Relaxed point defects in FeMn4Ge3 (P-31m)

Each is one defect in a periodic cell, named by the atoms that it adds and removes. Nearby atoms may have rearranged, and its site needn't be the most stable one. Unless it was free, the lattice is the bulk crystal's, which may come from another functional.

One interstitial H atom (Fe6Ge18HMn24, net moment 88.9 μB), relaxed in r2SCAN with the lattice free:
49
Lattice="3.5925 -6.2225 -4.9519 -7.1851 0 -4.9519 0 0 -14.8557" pbc="T T T"
Mn -2.756 -4.716 -21.057
Fe -0.029 -4.154 -19.826
Fe -3.633 -2.073 -19.826
Mn 2.688 -4.722 -18.577
Ge -2.202 -3.756 -18.629
Mn -5.484 -0.004 -18.577
Mn -0.041 -4.154 -17.348
Mn -3.628 -2.083 -17.348
Mn -2.73 -4.671 -16.164
Ge 2.142 -3.776 -16.081
Ge -1.443 -2.44 -16.082
Mn 0.84 -1.521 -16.085
Ge -4.392 -0.004 -16.081
Mn -1.788 -0.004 -16.085
Fe -0.038 -4.145 -14.875
Fe -3.621 -2.076 -14.875
Ge -2.206 -3.763 -13.654
Ge 1.382 -2.461 -13.652
Ge -2.873 -0.004 -13.652
Mn 2.69 -4.725 -13.628
Mn -0.904 -1.508 -13.625
Mn -5.487 -0.004 -13.628
Mn -0.032 -4.156 -12.396
Mn -3.633 -2.076 -12.396
Mn 0.836 -1.514 -11.153
Mn -1.78 -0.004 -11.153
Mn -2.752 -4.709 -11.133
Ge 2.149 -3.787 -11.116
Ge -1.451 -2.454 -11.129
Ge -4.405 -0.004 -11.116
Fe -0.041 -4.157 -9.923
Fe -3.63 -2.085 -9.923
Mn 2.707 -4.754 -8.664
Ge -2.21 -3.77 -8.701
Ge 1.391 -2.475 -8.725
Mn -0.903 -1.505 -8.676
Mn -5.521 -0.004 -8.664
Ge -2.889 -0.004 -8.725
Mn -0.035 -4.147 -7.444
Mn -3.624 -2.075 -7.444
Mn 0.862 -1.559 -6.26
Mn -1.832 -0.004 -6.26
Ge 2.15 -3.79 -6.179
Ge -1.444 -2.443 -6.164
Ge -4.408 -0.004 -6.179
H -0.036 -0.004 -4.279
Ge 1.387 -2.468 -3.75
Ge -2.881 -0.004 -3.75
Mn -0.886 -1.476 -3.712
